Relaxed structures: Fm-3m BaF2(111) on Pmn21 Ag3AsS4(010)

6 cells of BaF2(111) on 2 of Ag3AsS4(010), with [1-21] along [100]; the film is strained by +2.5% and +0.4% in the plane and −1.1% along its normal. The learned potential PET-MAD placed the film on the substrate, for up to three pairs of terminations. DFT then relaxed up to 6 Å on each side of the interface, with the rest of the substrate held and the rest of the film rigid, and the same atoms of each slab alone.

The interface (48 Ag, 16 As, 36 Ba, 72 F and 64 S atoms), relaxed in r2SCAN+rVV10:
236
Lattice="0 7.7247 0 -13.1156 0 0 0 0 60.48" pbc="T T F"
S -7.006 2.111 6.578
S -0.448 2.111 6.578
S -7.008 5.625 6.588
S -0.451 5.625 6.588
Ag -9.213 1.764 7.541
Ag -2.655 1.764 7.541
Ag -9.219 5.954 7.548
Ag -2.661 5.954 7.548
S -10.706 3.859 7.645
S -4.148 3.859 7.645
As -12.898 3.866 7.706
As -6.34 3.866 7.706
Ag -6.728 0.009 7.997
Ag -0.17 0.009 7.997
S -10.635 0.001 8.516
S -4.078 0.001 8.516
S -7.22 3.863 9.744
S -0.662 3.863 9.744
Ag -9.827 3.86 10.052
Ag -3.269 3.86 10.052
S -7.457 7.723 10.447
S -0.9 7.723 10.447
As -9.646 0 10.48
As -3.088 0 10.48
Ag -12.779 2.116 11.243
Ag -6.221 2.116 11.243
Ag -12.779 5.609 11.243
Ag -6.221 5.609 11.243
S -10.326 1.781 11.549
S -3.768 1.781 11.549
S -10.326 5.944 11.549
S -3.768 5.944 11.549
S -7.047 2.081 13.677
S -0.49 2.081 13.677
S -7.047 5.644 13.677
S -0.49 5.644 13.677
Ag -9.5 1.747 13.983
Ag -2.942 1.747 13.983
Ag -9.5 5.978 13.983
Ag -2.942 5.978 13.983
As -12.928 3.862 14.779
S -10.744 3.862 14.784
As -6.37 3.862 14.779
S -4.186 3.862 14.784
Ag -6.582 0 15.039
Ag -0.025 0 15.039
S -10.563 0 15.421
S -4.005 0 15.421
S -7.284 3.862 16.771
S -0.726 3.862 16.771
Ag -9.861 3.862 17.153
Ag -3.303 3.862 17.153
As -9.649 0 17.413
S -7.465 0 17.408
As -3.091 0 17.413
S -0.907 0 17.408
Ag -12.779 2.116 18.21
Ag -6.221 2.116 18.21
Ag -12.779 5.609 18.21
Ag -6.221 5.609 18.21
S -10.326 1.781 18.516
S -3.768 1.781 18.516
S -10.326 5.944 18.516
S -3.768 5.944 18.516
S -7.047 2.081 20.643
S -0.49 2.081 20.643
S -7.047 5.644 20.643
S -0.49 5.644 20.643
Ag -9.5 1.747 20.949
Ag -2.942 1.747 20.949
Ag -9.5 5.978 20.949
Ag -2.942 5.978 20.949
As -12.928 3.862 21.745
As -6.37 3.862 21.745
S -10.744 3.862 21.751
S -4.186 3.862 21.751
Ag -6.582 0 22.006
Ag -0.025 0 22.006
S -10.563 0 22.388
S -4.005 0 22.388
S -7.284 3.862 23.737
S -0.726 3.862 23.737
Ag -9.861 3.862 24.12
Ag -3.303 3.862 24.12
As -9.649 0 24.38
S -7.465 0 24.375
As -3.091 0 24.38
S -0.907 0 24.375
Ag -12.779 2.116 25.176
Ag -6.221 2.116 25.176
Ag -12.779 5.609 25.176
Ag -6.221 5.609 25.176
S -10.326 1.781 25.482
S -3.768 1.781 25.482
S -10.326 5.944 25.482
S -3.768 5.944 25.482
S -7.047 2.081 27.61
S -0.49 2.081 27.61
S -7.047 5.644 27.61
S -0.49 5.644 27.61
Ag -9.505 1.667 27.929
Ag -2.945 1.721 27.926
Ag -9.501 5.962 27.929
Ag -2.946 6.074 27.933
S -10.748 3.826 28.676
As -12.934 3.865 28.7
As -6.366 3.864 28.686
S -4.181 3.89 28.669
Ag -0.086 0.015 29.039
Ag -6.615 7.722 29.094
S -3.988 0.042 29.434
S -10.575 7.675 29.376
S -7.309 3.845 30.677
S -0.821 3.818 30.656
Ag -3.455 3.788 31.102
Ag -9.913 4.116 31.063
As -9.708 0.069 31.4
As -3.041 7.687 31.442
S -7.501 0.044 31.5
S -0.857 7.44 31.453
Ag -12.724 1.839 31.585
Ag -5.899 2.025 31.644
Ag -6.027 5.722 31.683
Ag -12.544 5.195 32.14
S -10.38 1.94 32.299
S -3.735 5.894 32.479
S -3.657 1.755 32.574
S -10.286 6.05 32.601
F -12.781 4.304 34.338
F -8.326 4.217 34.705
F -4.052 4.189 34.736
F -6.196 0.367 34.759
F -1.791 0.366 34.83
F -10.558 0.38 35.088
Ba -10.514 2.942 35.532
Ba -6.192 2.924 35.543
Ba -1.853 2.942 35.478
Ba -8.363 6.784 35.507
Ba -12.747 6.851 35.526
Ba -4.009 6.833 35.575
F -8.35 1.669 36.41
F -3.993 1.657 36.413
F -12.771 1.761 36.361
F -10.609 5.446 36.38
F -6.182 5.502 36.41
F -1.782 5.472 36.376
F -1.822 2.96 38.121
F -12.75 6.837 38.129
F -8.38 6.804 38.132
F -10.555 2.955 38.155
F -6.184 2.953 38.158
F -3.993 6.815 38.183
Ba -12.749 1.669 39.015
Ba -8.375 1.651 39.03
Ba -3.997 1.664 39.039
Ba -10.56 5.524 39.022
Ba -6.192 5.518 39.034
Ba -1.813 5.515 39.025
F -10.559 0.361 39.887
F -6.188 0.361 39.887
F -1.816 0.361 39.887
F -12.745 4.223 39.887
F -8.374 4.223 39.887
F -4.002 4.223 39.887
F -12.745 1.665 41.679
F -8.374 1.665 41.679
F -4.002 1.665 41.679
F -10.56 5.527 41.679
F -6.188 5.527 41.679
F -1.816 5.527 41.679
Ba -10.559 0.369 42.541
Ba -6.188 0.369 42.541
Ba -1.816 0.369 42.541
Ba -12.745 4.231 42.541
Ba -8.374 4.231 42.541
Ba -4.002 4.231 42.541
F -10.559 2.936 43.403
F -6.188 2.936 43.403
F -1.816 2.936 43.403
F -12.745 6.798 43.403
F -8.374 6.798 43.403
F -4.002 6.798 43.403
F -10.56 0.378 45.195
F -6.188 0.378 45.195
F -1.816 0.378 45.195
F -12.745 4.24 45.195
F -8.374 4.24 45.195
F -4.002 4.24 45.195
Ba -10.559 2.944 46.056
Ba -6.188 2.944 46.056
Ba -1.816 2.944 46.056
Ba -12.745 6.806 46.056
Ba -8.374 6.806 46.056
Ba -4.002 6.806 46.056
F -12.745 1.648 46.918
F -8.374 1.648 46.918
F -4.002 1.648 46.918
F -10.559 5.51 46.918
F -6.188 5.51 46.918
F -1.816 5.51 46.918
F -10.56 2.952 48.71
F -6.188 2.952 48.71
F -1.816 2.952 48.71
F -12.745 6.815 48.71
F -8.374 6.815 48.71
F -4.002 6.815 48.71
Ba -12.75 1.654 49.582
Ba -8.379 1.654 49.582
Ba -4.007 1.654 49.582
Ba -10.565 5.516 49.582
Ba -6.193 5.516 49.582
Ba -1.821 5.516 49.582
F -10.558 0.359 50.463
F -6.187 0.359 50.463
F -1.815 0.359 50.463
F -12.744 4.222 50.463
F -8.373 4.222 50.463
F -4.001 4.222 50.463
F -12.745 1.657 52.214
F -8.373 1.657 52.214
F -4.002 1.657 52.214
F -10.559 5.519 52.214
F -6.188 5.519 52.214
F -1.816 5.519 52.214
Ba -10.562 0.359 53.089
Ba -6.19 0.359 53.089
Ba -1.818 0.359 53.089
Ba -12.748 4.221 53.089
Ba -8.376 4.221 53.089
Ba -4.004 4.221 53.089
F -10.558 2.935 53.871
F -6.186 2.935 53.871
F -1.814 2.935 53.871
F -12.744 6.798 53.871
F -8.372 6.798 53.871
F -4 6.798 53.871

The strained slab of Fm-3m BaF2(111) alone (36 Ba and 72 F atoms), relaxed in r2SCAN+rVV10:
108
Lattice="0 7.7247 0 -13.1156 0 0 0 0 33.6" pbc="T T F"
F -10.557 0.374 7.231
F -6.185 0.376 7.23
F -1.812 0.375 7.229
F -12.744 4.239 7.229
F -8.37 4.239 7.228
F -3.999 4.238 7.229
Ba -6.188 2.948 8.009
Ba -1.816 2.95 8.01
Ba -10.56 2.95 8.01
Ba -12.746 6.811 8.01
Ba -8.373 6.811 8.009
Ba -4.002 6.812 8.01
F -12.743 1.652 8.885
F -8.37 1.653 8.884
F -3.999 1.651 8.885
F -10.555 5.513 8.885
F -6.185 5.514 8.884
F -1.813 5.516 8.884
F -10.558 2.959 10.635
F -6.186 2.959 10.635
F -1.814 2.959 10.634
F -12.743 6.821 10.636
F -8.371 6.822 10.635
F -4 6.821 10.635
Ba -12.745 1.661 11.516
Ba -8.374 1.661 11.515
Ba -4.002 1.661 11.516
Ba -10.559 5.524 11.516
Ba -6.188 5.524 11.516
Ba -1.816 5.523 11.516
F -10.556 0.364 12.388
F -6.184 0.364 12.388
F -1.813 0.364 12.388
F -12.742 4.226 12.388
F -8.37 4.226 12.388
F -3.999 4.226 12.388
F -12.742 1.668 14.18
F -8.371 1.668 14.18
F -3.999 1.668 14.18
F -10.556 5.531 14.18
F -6.185 5.531 14.18
F -1.813 5.531 14.18
Ba -10.556 0.372 15.042
Ba -6.184 0.372 15.042
Ba -1.813 0.372 15.042
Ba -12.742 4.235 15.042
Ba -8.37 4.235 15.042
Ba -3.999 4.235 15.042
F -10.556 2.939 15.903
F -6.184 2.939 15.903
F -1.813 2.939 15.903
F -12.742 6.801 15.903
F -8.37 6.801 15.903
F -3.999 6.801 15.903
F -10.556 0.381 17.695
F -6.185 0.381 17.695
F -1.813 0.381 17.695
F -12.742 4.243 17.695
F -8.371 4.243 17.695
F -3.999 4.243 17.695
Ba -10.556 2.947 18.557
Ba -6.184 2.947 18.557
Ba -1.813 2.947 18.557
Ba -12.742 6.81 18.557
Ba -8.37 6.81 18.557
Ba -3.999 6.81 18.557
F -12.742 1.651 19.418
F -8.37 1.651 19.418
F -3.999 1.651 19.418
F -10.556 5.514 19.418
F -6.184 5.514 19.418
F -1.813 5.514 19.418
F -10.556 2.956 21.21
F -6.185 2.956 21.21
F -1.813 2.956 21.21
F -12.742 6.818 21.21
F -8.371 6.818 21.21
F -3.999 6.818 21.21
Ba -12.747 1.657 22.083
Ba -8.376 1.657 22.083
Ba -4.004 1.657 22.083
Ba -10.562 5.52 22.083
Ba -6.19 5.52 22.083
Ba -1.818 5.52 22.083
F -10.555 0.363 22.963
F -6.183 0.363 22.963
F -1.812 0.363 22.963
F -12.741 4.225 22.963
F -8.369 4.225 22.963
F -3.998 4.225 22.963
F -12.742 1.66 24.715
F -8.37 1.66 24.715
F -3.999 1.66 24.715
F -10.556 5.522 24.715
F -6.184 5.522 24.715
F -1.813 5.522 24.715
Ba -10.559 0.362 25.59
Ba -6.187 0.362 25.59
Ba -1.815 0.362 25.59
Ba -12.745 4.224 25.59
Ba -8.373 4.224 25.59
Ba -4.001 4.224 25.59
F -10.555 2.939 26.372
F -6.183 2.939 26.372
F -1.811 2.939 26.372
F -12.741 6.801 26.372
F -8.369 6.801 26.372
F -3.997 6.801 26.372
